Relaxed crystal structures

Ba2CrF6 (Cmce), relaxed in r2SCAN+U:
{"group": "Cmce", "cell": {"a": 15.956, "b": 5.993, "c": 5.914}, "sites": [["Cr", "4a", 0, 0, 0], ["Ba", "8d", 0.3468, 0, 0], ["F", "8d", 0.1224, 0, 0], ["F", "8f", 0, 0.1485, 0.3008], ["F", "8e", 0.25, 0.252, 0.25]]}

Cs3CrF5 (P4/mbm), relaxed in r2SCAN+U:
{"group": "P4/mbm", "cell": {"a": 6.263, "c": 10.039}, "sites": [["Cr", "2d", 0, 0.5, 0], ["Cs", "4e", 0, 0, 0.2047], ["Cs", "2c", 0, 0.5, 0.5], ["F", "4g", 0.2233, 0.7233, 0], ["F", "4f", 0, 0.5, 0.2], ["F", "2b", 0, 0, 0.5]]}

Cs7Cr2F11 (I4/mmm), relaxed in r2SCAN+U:
{"group": "I4/mmm", "cell": {"a": 4.37, "c": 46.216}, "sites": [["Cs", "2a", 0, 0, 0], ["Cs", "4e", 0, 0, 0.0895], ["Cs", "4e", 0, 0, 0.2182], ["Cs", "4e", 0, 0, 0.3465], ["Cr", "4e", 0, 0, 0.4557], ["F", "2b", 0, 0, 0.5], ["F", "4e", 0, 0, 0.155], ["F", "4e", 0, 0, 0.2828], ["F", "4e", 0, 0, 0.413], ["F", "8g", 0, 0.5, 0.0452]]}

Cs3CrF5 (P4/mmm), relaxed in r2SCAN+U:
{"group": "P4/mmm", "cell": {"a": 4.386, "c": 10.081}, "sites": [["Cs", "1a", 0, 0, 0], ["Cs", "2h", 0.5, 0.5, 0.2954], ["Cr", "1b", 0, 0, 0.5], ["F", "1c", 0.5, 0.5, 0], ["F", "2e", 0, 0.5, 0.5], ["F", "2g", 0, 0, 0.3026]]}

Cs3CrF5 (P4/mbm), relaxed in r2SCAN:
{"group": "P4/mbm", "cell": {"a": 6.267, "c": 10.025}, "sites": [["Cr", "2d", 0, 0.5, 0], ["Cs", "4e", 0, 0, 0.2044], ["Cs", "2c", 0, 0.5, 0.5], ["F", "4g", 0.2223, 0.7223, 0], ["F", "4f", 0, 0.5, 0.1994], ["F", "2b", 0, 0, 0.5]]}

Fr3CrF5 (P4/mbm), relaxed in r2SCAN+U:
{"group": "P4/mbm", "cell": {"a": 6.372, "c": 10.293}, "sites": [["Cr", "2d", 0, 0.5, 0], ["Fr", "4e", 0, 0, 0.2045], ["Fr", "2c", 0, 0.5, 0.5], ["F", "4g", 0.2196, 0.7196, 0], ["F", "4f", 0, 0.5, 0.1944], ["F", "2b", 0, 0, 0.5]]}

SrCrF4 (I4/mcm), relaxed in HSE06:
{"group": "I4/mcm", "cell": {"a": 5.725, "c": 10.897}, "sites": [["Sr", "4a", 0, 0, 0.25], ["Cr", "4d", 0, 0.5, 0], ["F", "16l", 0.1744, 0.6744, 0.1259]]}

Cs3CrF5 (P4/mbm), relaxed in r2SCAN+U:
{"group": "P4/mbm", "cell": {"a": 7.843, "c": 6.712}, "sites": [["Cs", "2a", 0, 0, 0], ["Cs", "4h", 0.1772, 0.6772, 0.5], ["Cr", "2d", 0, 0.5, 0], ["F", "8k", 0.3749, 0.8749, 0.1998], ["F", "2b", 0, 0, 0.5]]}

Cs3CrF5 (P4/mmm), relaxed in r2SCAN+U:
{"group": "P4/mmm", "cell": {"a": 6.534, "c": 5.377}, "sites": [["Cs", "1a", 0, 0, 0], ["Cs", "2e", 0, 0.5, 0.5], ["Cr", "1c", 0.5, 0.5, 0], ["F", "1b", 0, 0, 0.5], ["F", "4n", 0.2073, 0.5, 0]]}
